Relaxed point defects in AgZnGaTe3 (Cm)

Each is one defect in a periodic cell, named by the atoms that it adds and removes. Nearby atoms may have rearranged, and its site needn't be the most stable one. Unless it was free, the lattice is the bulk crystal's, which may come from another functional.

Zn in place of one Ga atom (Ag16Ga15Te48Zn17, charge -1), relaxed in r2SCAN+rVV10:
96
Lattice="5.3606 8.6508 -11.324 -5.3606 8.6508 11.324 11.7948 8.6508 5.6093" pbc="T T T"
Ga 5.925 10.805 -7.49
Te 10.627 12.973 -7.205
Ag 9.919 15.135 -5.663
Ag 17.136 17.302 -5.703
Ag 2.678 4.33 -5.632
Ag 2.666 8.653 -5.632
Ag 2.681 12.975 -5.634
Te 7.184 10.816 -5.194
Zn 6.619 8.651 -3.805
Zn 6.614 12.975 -3.812
Zn 13.859 15.124 -3.842
Te 4.015 8.649 -3.216
Te 4.017 12.978 -3.213
Te 11.256 15.138 -3.242
Ga 10.488 12.959 -1.858
Ga 3.241 6.483 -1.818
Ga 3.242 10.813 -1.818
Ga 3.249 15.138 -1.808
Ga 10.487 17.298 -1.833
Te 7.929 8.653 -1.552
Te 7.926 12.977 -1.565
Te 15.158 15.142 -1.58
Te 15.157 19.464 -1.585
Te 7.923 17.303 -1.541
Ag 7.237 6.483 0
Ag 7.237 10.821 0
Ag 7.242 15.127 0.014
Ag 7.243 19.478 0.015
Te 11.751 12.977 0.436
Te 4.509 6.481 0.476
Te 4.509 10.818 0.476
Te 4.509 15.151 0.482
Te 11.738 17.301 0.466
Zn 11.167 10.819 1.824
Zn 11.121 15.123 1.84
Zn 11.132 19.484 1.836
Zn 3.954 4.311 1.875
Zn 3.941 8.65 1.859
Zn 3.947 12.987 1.873
Zn 3.937 17.302 1.92
Te 1.34 4.32 2.438
Te 1.347 8.649 2.444
Te 8.573 10.813 2.416
Te 1.335 12.976 2.439
Te 8.566 15.143 2.42
Te 1.311 17.299 2.424
Te 8.573 19.462 2.416
Ga 0.567 6.486 3.834
Ga 7.809 8.649 3.797
Ga 0.568 10.81 3.837
Ga 7.829 13.011 3.783
Ga 0.564 15.143 3.835
Zn 7.795 17.306 3.805
Ga 7.831 21.588 3.783
Te 5.247 8.652 4.11
Te 12.478 10.821 4.08
Te 5.263 12.982 4.116
Te 12.479 15.15 4.078
Te 5.247 17.303 4.109
Te 12.48 19.456 4.079
Te 12.479 23.785 4.08
Ag 11.782 12.989 5.634
Ag 4.552 15.167 5.648
Ag 4.552 19.439 5.647
Ag 11.781 21.617 5.633
Ag -2.681 8.652 5.683
Ag 4.558 10.82 5.66
Ag 11.77 17.303 5.651
Te 1.831 6.49 6.131
Te 9.052 8.651 6.103
Te 1.831 10.812 6.134
Te 9.058 12.997 6.108
Te 1.823 15.138 6.131
Te 9.061 17.303 6.086
Te 9.058 21.609 6.109
Zn 1.257 8.651 7.529
Zn 8.491 10.83 7.479
Zn 1.253 12.98 7.513
Zn 8.516 15.193 7.484
Zn 8.518 19.413 7.485
Te -1.349 8.649 8.107
Te 5.89 10.811 8.082
Te -1.344 12.971 8.112
Te 5.9 15.14 8.064
Te 5.9 19.46 8.064
Ga -2.112 10.81 9.516
Ga 5.127 12.99 9.467
Ga 5.13 17.3 9.457
Te 2.565 12.978 9.759
Te 9.809 15.133 9.755
Te 9.809 19.474 9.756
Te -0.85 10.8 11.804
Te 6.392 12.982 11.759
Te 6.387 17.305 11.761
Zn 5.808 15.14 13.147
Te 3.214 15.137 13.74

One Ag vacancy (Ag15Ga16Te48Zn16, charge -1), relaxed in r2SCAN+rVV10:
95
Lattice="5.3606 8.6508 -11.324 -5.3606 8.6508 11.324 11.7948 8.6508 5.6093" pbc="T T T"
Ga 5.933 10.746 -7.528
Te 10.611 12.972 -7.212
Ag 9.906 10.813 -5.652
Ag 2.674 4.32 -5.634
Ag 2.684 8.644 -5.644
Ag 2.671 12.976 -5.63
Ag 9.934 15.137 -5.645
Te 7.175 10.81 -5.21
Zn 13.901 15.211 -3.874
Zn 6.613 8.652 -3.812
Zn 6.597 12.978 -3.816
Te 4.008 8.647 -3.214
Te 3.998 12.986 -3.206
Te 11.29 15.137 -3.235
Ga 3.249 6.477 -1.819
Ga 3.25 10.816 -1.816
Ga 10.5 12.974 -1.832
Ga 3.17 15.147 -1.815
Ga 10.5 17.294 -1.843
Te 7.931 8.649 -1.559
Te 7.929 12.98 -1.568
Te 15.169 15.128 -1.586
Te 7.938 17.294 -1.555
Te 15.166 19.469 -1.58
Ag 0.028 4.187 -0.061
Ag 0.033 13.113 -0.063
Ag 0.002 8.65 0.002
Ag 7.247 10.817 0
Ag 7.221 15.134 0.004
Ag 7.226 19.459 -0.003
Te 4.52 6.474 0.475
Te 4.519 10.816 0.478
Te 11.748 12.954 0.48
Te 4.5 15.159 0.463
Te 11.752 17.296 0.464
Zn 3.93 12.999 1.85
Zn 3.933 4.298 1.855
Zn 3.966 8.642 1.869
Zn 11.225 10.8 1.936
Zn 11.181 15.127 1.854
Zn 3.822 17.305 1.874
Zn 11.175 19.463 1.854
Te 1.209 17.302 2.28
Te 1.327 4.298 2.416
Te 1.35 8.647 2.431
Te 8.582 10.798 2.419
Te 1.326 12.998 2.415
Te 8.569 15.129 2.417
Te 8.566 19.457 2.416
Ga 0.579 6.464 3.815
Ga 0.578 10.831 3.813
Ga 7.811 12.954 3.815
Ga 0.577 15.204 3.794
Ga 7.774 17.29 3.805
Ga 7.815 21.636 3.812
Ga 7.844 8.644 3.876
Te 5.27 8.648 4.128
Te 5.245 12.973 4.11
Te 12.483 15.097 4.111
Te 5.207 17.3 4.101
Te 12.483 19.502 4.11
Te 12.453 10.556 4.201
Te 12.452 24.049 4.204
Ag -2.677 8.648 5.701
Ag 4.569 10.81 5.678
Ag 4.547 15.136 5.67
Te 9.274 8.646 6.042
Te 1.839 6.484 6.118
Te 1.834 10.814 6.12
Te 9.083 12.943 6.101
Te 1.817 15.146 6.113
Te 9.058 17.289 6.096
Te 9.089 21.641 6.099
Zn 1.262 8.647 7.514
Zn 8.533 10.722 7.459
Zn 1.241 12.979 7.504
Zn 8.509 15.108 7.484
Zn 8.508 19.472 7.477
Te -1.331 8.649 8.114
Te 5.924 10.803 8.089
Te -1.36 12.962 8.115
Te 5.905 15.131 8.081
Te 5.904 19.464 8.083
Ga -2.189 10.803 9.51
Ga 5.139 12.971 9.49
Ga 5.139 17.297 9.49
Te 9.812 15.14 9.744
Te 9.81 19.456 9.738
Te 2.569 12.967 9.755
Ag 1.888 15.13 11.322
Te -0.857 10.794 11.786
Te 6.384 12.987 11.804
Te 6.387 17.295 11.788
Zn 5.865 15.141 13.263
Te 3.222 15.142 13.74

One Zn vacancy (Ag16Ga16Te48Zn15, charge -2), relaxed in r2SCAN+rVV10:
95
Lattice="5.3606 8.6508 -11.324 -5.3606 8.6508 11.324 11.7948 8.6508 5.6093" pbc="T T T"
Ga 5.938 10.699 -7.536
Te 10.586 12.94 -7.228
Ag 9.919 15.109 -5.684
Te 7.202 10.809 -5.213
Zn 6.625 8.654 -3.821
Zn 6.608 12.953 -3.812
Zn 13.861 15.141 -3.818
Te 11.248 15.138 -3.25
Te 4.016 8.651 -3.225
Te 4.01 12.971 -3.226
Ga 10.464 12.968 -1.856
Ga 3.255 6.483 -1.833
Ga 3.255 10.817 -1.833
Ga 10.456 17.301 -1.845
Ga 3.304 15.117 -1.737
Te 15.165 15.137 -1.575
Te 15.167 19.47 -1.576
Te 7.918 8.654 -1.545
Te 7.902 13.017 -1.542
Te 7.903 17.306 -1.523
Ag 0.01 4.301 0.035
Ag 7.231 6.475 -0.003
Ag 0.004 8.653 0.029
Ag 7.23 10.832 -0.002
Ag 0.012 13.007 0.035
Ag 14.458 12.98 -0.026
Ag 7.08 15.142 0.035
Ag 14.464 17.304 -0.034
Ag 14.46 21.625 -0.024
Ag 0.103 17.304 0.167
Te 11.732 12.973 0.443
Te 4.502 6.467 0.472
Te 4.5 10.832 0.473
Te 11.736 17.304 0.451
Te 4.399 15.343 0.572
Zn 3.983 4.21 1.77
Zn 3.956 8.648 1.847
Zn 3.982 13.09 1.769
Zn 11.133 15.139 1.844
Zn 11.131 19.47 1.848
Zn 11.175 10.812 1.862
Te 8.565 10.821 2.425
Te 8.547 15.162 2.422
Te 8.544 19.445 2.422
Te 1.36 4.288 2.45
Te 1.349 8.649 2.454
Te 1.36 13.012 2.45
Te 1.574 17.3 2.476
Ga 0.586 6.448 3.825
Ga 7.819 8.653 3.828
Ga 0.586 10.851 3.823
Ga 7.783 13.007 3.811
Ga 0.575 15.251 3.787
Te 5.168 17.304 3.816
Ga 7.782 21.602 3.81
Ga 7.685 17.304 3.892
Te 5.252 8.653 4.117
Te 12.504 10.79 4.088
Te 5.226 13.016 4.096
Te 12.483 15.13 4.082
Te 12.484 19.478 4.085
Te 12.502 23.819 4.087
Ag 4.558 10.848 5.64
Ag 4.588 15.304 5.579
Ag 4.587 19.304 5.579
Ag -2.682 8.654 5.697
Te 1.826 6.49 6.143
Te 9.114 8.647 6.111
Te 1.825 10.815 6.142
Te 9.064 12.978 6.109
Te 1.841 15.149 6.11
Te 9.078 17.303 6.128
Te 9.066 21.625 6.106
Zn 1.228 8.652 7.547
Zn 8.505 10.802 7.504
Zn 1.243 13.006 7.508
Zn 8.481 15.141 7.512
Zn 8.479 19.466 7.51
Te 5.866 15.141 8.05
Te 5.866 19.461 8.05
Te -1.365 8.65 8.123
Te 5.89 10.811 8.072
Te -1.353 12.981 8.096
Ga 5.103 12.98 9.465
Ga 5.12 17.3 9.467
Ga -2.054 10.835 9.585
Te 9.812 19.465 9.749
Te 2.541 12.942 9.777
Te 9.812 15.142 9.751
Ag 1.719 10.822 11.359
Te 6.372 12.98 11.765
Te 6.377 17.301 11.767
Te -0.961 10.61 11.895
Zn 5.814 15.137 13.185
Te 3.204 15.135 13.747
